Relaxed structures: LiRhS2

In LiRhS2, a fraction x of the Li atoms was replaced by Cu. Every composition used one cell of 12 atoms with 3 of these sites, and the atoms and the lattice relaxed.

LiRhS2 (P-3m1), relaxed in rMS-RPBEl (VASP):
{"group": "P-3m1", "cell": {"a": 3.578, "c": 5.769}, "sites": [["Li", "1a", 0, 0, 0], ["Rh", "1b", 0, 0, 0.5], ["S", "2d", "1/3", "2/3", 0.2901]]}

LiRhS2 (P-3m1), relaxed in PBEsol0 (VASP):
{"group": "P-3m1", "cell": {"a": 3.516, "c": 5.661}, "sites": [["Li", "1a", 0, 0, 0], ["Rh", "1b", 0, 0, 0.5], ["S", "2d", "1/3", "2/3", 0.2876]]}

Li2CuRh3S6 (R-3), relaxed in PBEsol (our DFT code):
{"group": "R-3", "cell": {"a": 6.146, "c": 16.428}, "sites": [["Cu", "3a", 0, 0, 0], ["Li", "6c", 0, 0, 0.3337], ["Rh", "3b", 0, 0, 0.5], ["Rh", "6c", 0, 0, 0.1693], ["S", "18f", 0.0026, 0.6735, 0.0933]]}

Li2CuRh3S6 (R-3), relaxed in r2SCAN (our DFT code):
{"group": "R-3", "cell": {"a": 6.16, "c": 16.851}, "sites": [["Cu", "3a", 0, 0, 0], ["Li", "6c", 0, 0, 0.3335], ["Rh", "3b", 0, 0, 0.5], ["Rh", "6c", 0, 0, 0.1688], ["S", "18f", 0.0023, 0.3295, 0.093]]}

Li2CuRh3S6 (R-3), relaxed in WC (GPAW):
{"group": "R-3", "cell": {"a": 6.168, "c": 16.586}, "sites": [["Cu", "3a", 0, 0, 0], ["Li", "6c", 0, 0, 0.3337], ["Rh", "3b", 0, 0, 0.5], ["Rh", "6c", 0, 0, 0.1693], ["S", "18f", 0.0027, 0.6738, 0.0934]]}

Li2CuRh3S6 (R-3), relaxed in rMS-RPBEl (VASP):
{"group": "R-3", "cell": {"a": 6.187, "c": 16.939}, "sites": [["Cu", "3a", 0, 0, 0], ["Li", "6c", 0, 0, 0.3335], ["Rh", "3b", 0, 0, 0.5], ["Rh", "6c", 0, 0, 0.1684], ["S", "18f", 0.0021, 0.3296, 0.0943]]}

Li2CuRh3S6 (R-3), relaxed in PBEsol0 (VASP):
{"group": "R-3", "cell": {"a": 6.081, "c": 16.766}, "sites": [["Cu", "3a", 0, 0, 0], ["Li", "6c", 0, 0, 0.3334], ["Rh", "3b", 0, 0, 0.5], ["Rh", "6c", 0, 0, 0.1681], ["S", "18f", 0.0017, 0.3311, 0.0943]]}

LiCu2Rh3S6 (R-3), unstable to distortion according to a learned potential, relaxed in PBEsol (our DFT code):
{"group": "R-3", "cell": {"a": 6.155, "c": 16.143}, "sites": [["Cu", "6c", 0, 0, 0.3327], ["Li", "3a", 0, 0, 0], ["Rh", "3b", 0, 0, 0.5], ["Rh", "6c", 0, 0, 0.1638], ["S", "18f", 0.0031, 0.6631, 0.9088]]}

LiCu2Rh3S6 (R-3), unstable to distortion according to a learned potential, relaxed in r2SCAN (our DFT code):
{"group": "R-3", "cell": {"a": 6.167, "c": 16.585}, "sites": [["Cu", "6c", 0, 0, 0.1671], ["Li", "3b", 0, 0, 0.5], ["Rh", "3a", 0, 0, 0], ["Rh", "6c", 0, 0, 0.3356], ["S", "18f", 0.0026, 0.339, 0.4089]]}

LiCu2Rh3S6 (R-3), unstable to distortion according to a learned potential, relaxed in PBEsol0 (VASP):
{"group": "R-3", "cell": {"a": 6.085, "c": 16.565}, "sites": [["Cu", "6c", 0, 0, 0.3331], ["Li", "3a", 0, 0, 0], ["Rh", "3b", 0, 0, 0.5], ["Rh", "6c", 0, 0, 0.1653], ["S", "18f", 0.0017, 0.6649, 0.907]]}

CuRhS2 (P-3m1), relaxed in HSE06 (our DFT code):
{"group": "P-3m1", "cell": {"a": 3.551, "c": 5.563}, "sites": [["Cu", "1a", 0, 0, 0], ["Rh", "1b", 0, 0, 0.5], ["S", "2d", "1/3", "2/3", 0.2783]]}

CuRhS2 (P-3m1), relaxed in PBEsol (our DFT code):
{"group": "P-3m1", "cell": {"a": 3.565, "c": 5.309}, "sites": [["Cu", "1a", 0, 0, 0], ["Rh", "1b", 0, 0, 0.5], ["S", "2d", "1/3", "2/3", 0.7318]]}

CuRhS2 (P-3m1), relaxed in r2SCAN (our DFT code):
{"group": "P-3m1", "cell": {"a": 3.573, "c": 5.452}, "sites": [["Cu", "1a", 0, 0, 0], ["Rh", "1b", 0, 0, 0.5], ["S", "2d", "1/3", "2/3", 0.7314]]}

CuRhS2 (P-3m1), relaxed in rMS-RPBEl (VASP):
{"group": "P-3m1", "cell": {"a": 3.593, "c": 5.423}, "sites": [["Cu", "1a", 0, 0, 0], ["Rh", "1b", 0, 0, 0.5], ["S", "2d", "1/3", "2/3", 0.7288]]}

CuRhS2 (P-3m1), relaxed in PBEsol0 (VASP):
{"group": "P-3m1", "cell": {"a": 3.522, "c": 5.464}, "sites": [["Cu", "1a", 0, 0, 0], ["Rh", "1b", 0, 0, 0.5], ["S", "2d", "1/3", "2/3", 0.724]]}
